Relaxed surfaces of Ti3ZnN2 (P63/mmc)

Miller indices refer to the conventional cell with roughly a = 3.0 Å, c = 18.2 Å. A slab's termination, or an adsorbate's site, needn't be the most stable one. Unless it was free, the lattice is the bulk crystal's, which may come from another functional.

A (10-10) slab (16 N, 24 Ti and 8 Zn atoms), relaxed in RPBE:
48
Lattice="3.0625 0 0 0 18.2421 0 0 0 27.9611" pbc="T T F"
Zn 0 4.561 8.23
Ti 1.531 2.239 8.488
Ti 1.531 6.882 8.488
N 0 1.068 9.084
N 0 8.053 9.084
Ti 1.531 0 10.138
Ti 1.531 9.121 10.138
Zn 1.531 4.561 10.402
Ti 0 2.307 10.881
Ti 0 6.814 10.881
N 0 10.465 10.874
N 0 16.898 10.874
N 1.531 1.208 11.795
N 1.531 7.913 11.795
Ti 1.531 11.418 11.787
Ti 1.531 15.945 11.787
Ti 0 0.003 12.691
Zn 0 4.561 12.718
Ti 0 9.118 12.691
Zn 0 13.682 12.714
Ti 1.531 2.325 13.498
Ti 1.531 6.796 13.498
N 1.531 10.402 13.533
N 1.531 16.961 13.533
N 0 1.281 14.428
N 0 7.84 14.428
Ti 0 11.446 14.463
Ti 0 15.917 14.463
Zn 1.531 4.561 15.248
Zn 1.531 13.682 15.243
Ti 1.531 9.124 15.27
Ti 1.531 18.239 15.27
Ti 0 2.297 16.174
Ti 0 6.824 16.174
N 0 10.329 16.166
N 0 17.034 16.166
N 1.531 1.344 17.087
N 1.531 7.777 17.087
Ti 1.531 11.428 17.081
Ti 1.531 15.935 17.081
Zn 0 13.682 17.56
Ti 0 0 17.823
Ti 0 9.121 17.823
N 1.531 10.189 18.877
N 1.531 17.174 18.877
Ti 0 11.36 19.473
Ti 0 16.003 19.473
Zn 1.531 13.682 19.731

A (10-10) slab with H added as an adsorbate (1 H, 32 N, 48 Ti and 16 Zn atoms), relaxed in RPBE with the first 48 atoms held:
97
Lattice="6.1251 0 0 0 18.2421 0 0 0 27.9611" pbc="T T F"
Zn 0 4.561 6.98
Zn 3.063 4.561 6.98
Ti 1.531 2.239 7.238
Ti 4.594 2.239 7.238
Ti 1.531 6.882 7.238
Ti 4.594 6.882 7.238
N 0 1.068 7.834
N 3.063 1.068 7.834
N 0 8.053 7.834
N 3.063 8.053 7.834
Ti 1.531 0 8.888
Ti 4.594 0 8.888
Ti 1.531 9.121 8.888
Ti 4.594 9.121 8.888
Zn 1.531 4.561 9.152
Zn 4.594 4.561 9.152
Ti 0 2.307 9.631
Ti 3.063 2.307 9.631
Ti 0 6.814 9.631
Ti 3.063 6.814 9.631
N 0 10.465 9.624
N 3.063 10.465 9.624
N 0 16.898 9.624
N 3.063 16.898 9.624
N 1.531 1.208 10.545
N 4.594 1.208 10.545
N 1.531 7.913 10.545
N 4.594 7.913 10.545
Ti 1.531 11.418 10.537
Ti 4.594 11.418 10.537
Ti 1.531 15.945 10.537
Ti 4.594 15.945 10.537
Ti 0 0.003 11.441
Ti 3.063 0.003 11.441
Ti 0 9.118 11.441
Ti 3.063 9.118 11.441
Zn 0 4.561 11.468
Zn 3.063 4.561 11.468
Zn 0 13.682 11.464
Zn 3.063 13.682 11.464
Ti 1.531 2.325 12.248
Ti 4.594 2.325 12.248
Ti 1.531 6.796 12.248
Ti 4.594 6.796 12.248
N 1.531 10.402 12.283
N 4.594 10.402 12.283
N 1.531 16.961 12.283
N 4.594 16.961 12.283
N 3.064 1.279 13.178
N 6.123 1.279 13.178
N 3.064 7.844 13.177
N 6.124 7.844 13.177
Ti 3.064 11.45 13.211
Ti 6.124 11.45 13.211
Ti 3.064 15.91 13.201
Ti 6.124 15.91 13.201
Zn 1.531 4.558 14.001
Zn 4.594 4.559 14.001
Ti 1.531 9.123 14.016
Ti 4.594 9.131 14.023
Zn 1.531 13.681 14.036
Zn 4.594 13.681 14.041
Ti 1.531 18.238 14.015
Ti 4.594 18.229 14.023
Ti 0.001 2.288 14.927
Ti 3.062 2.288 14.927
Ti 0.001 6.829 14.922
Ti 3.062 6.829 14.922
N 3.073 10.344 14.921
N 6.115 10.344 14.921
N 3.073 17.016 14.912
N 6.115 17.016 14.912
N 1.531 1.332 15.837
N 4.594 1.334 15.836
N 1.531 7.78 15.831
N 4.594 7.776 15.832
Ti 1.531 11.415 15.816
Ti 4.594 15.892 15.849
Ti 1.531 15.951 15.792
Ti 4.594 11.462 15.865
Zn 0.106 13.675 16.499
Zn 2.956 13.675 16.499
Ti 3.075 9.132 16.572
Ti 6.113 9.132 16.572
Ti 3.071 18.225 16.572
Ti 6.117 18.225 16.572
N 1.531 10.174 17.577
N 4.594 10.19 17.649
N 1.531 17.151 17.599
N 4.594 17.166 17.642
Ti 0.017 15.991 18.233
Ti 3.046 15.991 18.233
Ti 0.036 11.343 18.265
Ti 3.026 11.343 18.265
Zn 4.594 13.671 18.571
Zn 1.532 13.811 18.984
H 1.531 11.984 19.447

A (10-10) slab (32 N, 48 Ti and 16 Zn atoms), relaxed in RPBE with the first 48 atoms held:
96
Lattice="6.1251 0 0 0 18.2421 0 0 0 27.9611" pbc="T T F"
Zn 0 4.561 6.98
Zn 3.063 4.561 6.98
Ti 1.531 2.239 7.238
Ti 4.594 2.239 7.238
Ti 1.531 6.882 7.238
Ti 4.594 6.882 7.238
N 0 1.068 7.834
N 3.063 1.068 7.834
N 0 8.053 7.834
N 3.063 8.053 7.834
Ti 1.531 0 8.888
Ti 4.594 0 8.888
Ti 1.531 9.121 8.888
Ti 4.594 9.121 8.888
Zn 1.531 4.561 9.152
Zn 4.594 4.561 9.152
Ti 0 2.307 9.631
Ti 3.063 2.307 9.631
Ti 0 6.814 9.631
Ti 3.063 6.814 9.631
N 0 10.465 9.624
N 3.063 10.465 9.624
N 0 16.898 9.624
N 3.063 16.898 9.624
N 1.531 1.208 10.545
N 4.594 1.208 10.545
N 1.531 7.913 10.545
N 4.594 7.913 10.545
Ti 1.531 11.418 10.537
Ti 4.594 11.418 10.537
Ti 1.531 15.945 10.537
Ti 4.594 15.945 10.537
Ti 0 0.003 11.441
Ti 3.063 0.003 11.441
Ti 0 9.118 11.441
Ti 3.063 9.118 11.441
Zn 0 4.561 11.468
Zn 3.063 4.561 11.468
Zn 0 13.682 11.464
Zn 3.063 13.682 11.464
Ti 1.531 2.325 12.248
Ti 4.594 2.325 12.248
Ti 1.531 6.796 12.248
Ti 4.594 6.796 12.248
N 1.531 10.402 12.283
N 4.594 10.402 12.283
N 1.531 16.961 12.283
N 4.594 16.961 12.283
N 0 1.281 13.178
N 3.063 1.281 13.178
N 0 7.84 13.178
N 3.063 7.84 13.178
Ti 0 11.446 13.213
Ti 3.062 11.446 13.213
Ti 0 15.917 13.213
Ti 3.063 15.917 13.213
Ti 1.531 -0.002 14.02
Ti 4.594 -0.001 14.02
Zn 1.531 4.56 13.996
Zn 4.594 4.56 13.996
Ti 1.531 9.122 14.02
Ti 4.594 9.122 14.02
Zn 1.531 13.681 13.991
Zn 4.594 13.682 13.992
Ti 0 2.299 14.923
Ti 3.062 2.299 14.923
Ti 0 6.822 14.923
Ti 3.062 6.822 14.923
N 0 10.328 14.915
N 3.063 10.328 14.915
N 0 17.035 14.915
N 3.063 17.035 14.915
N 1.531 1.345 15.836
N 4.594 1.345 15.836
N 1.531 7.776 15.836
N 4.594 7.775 15.836
Ti 1.531 11.428 15.83
Ti 4.594 11.427 15.832
Ti 1.531 15.935 15.83
Ti 4.594 15.936 15.832
Zn 0 13.681 16.302
Zn 3.063 13.682 16.302
Ti 0 0.002 16.572
Ti 3.062 0.002 16.572
Ti 0 9.119 16.572
Ti 3.062 9.119 16.572
N 1.531 10.186 17.627
N 4.594 10.185 17.627
N 1.531 17.176 17.626
N 4.594 17.177 17.627
Ti 0.001 11.358 18.222
Ti 3.062 11.358 18.222
Ti 0.001 16.005 18.222
Ti 3.062 16.005 18.222
Zn 1.532 13.682 18.475
Zn 4.594 13.681 18.476
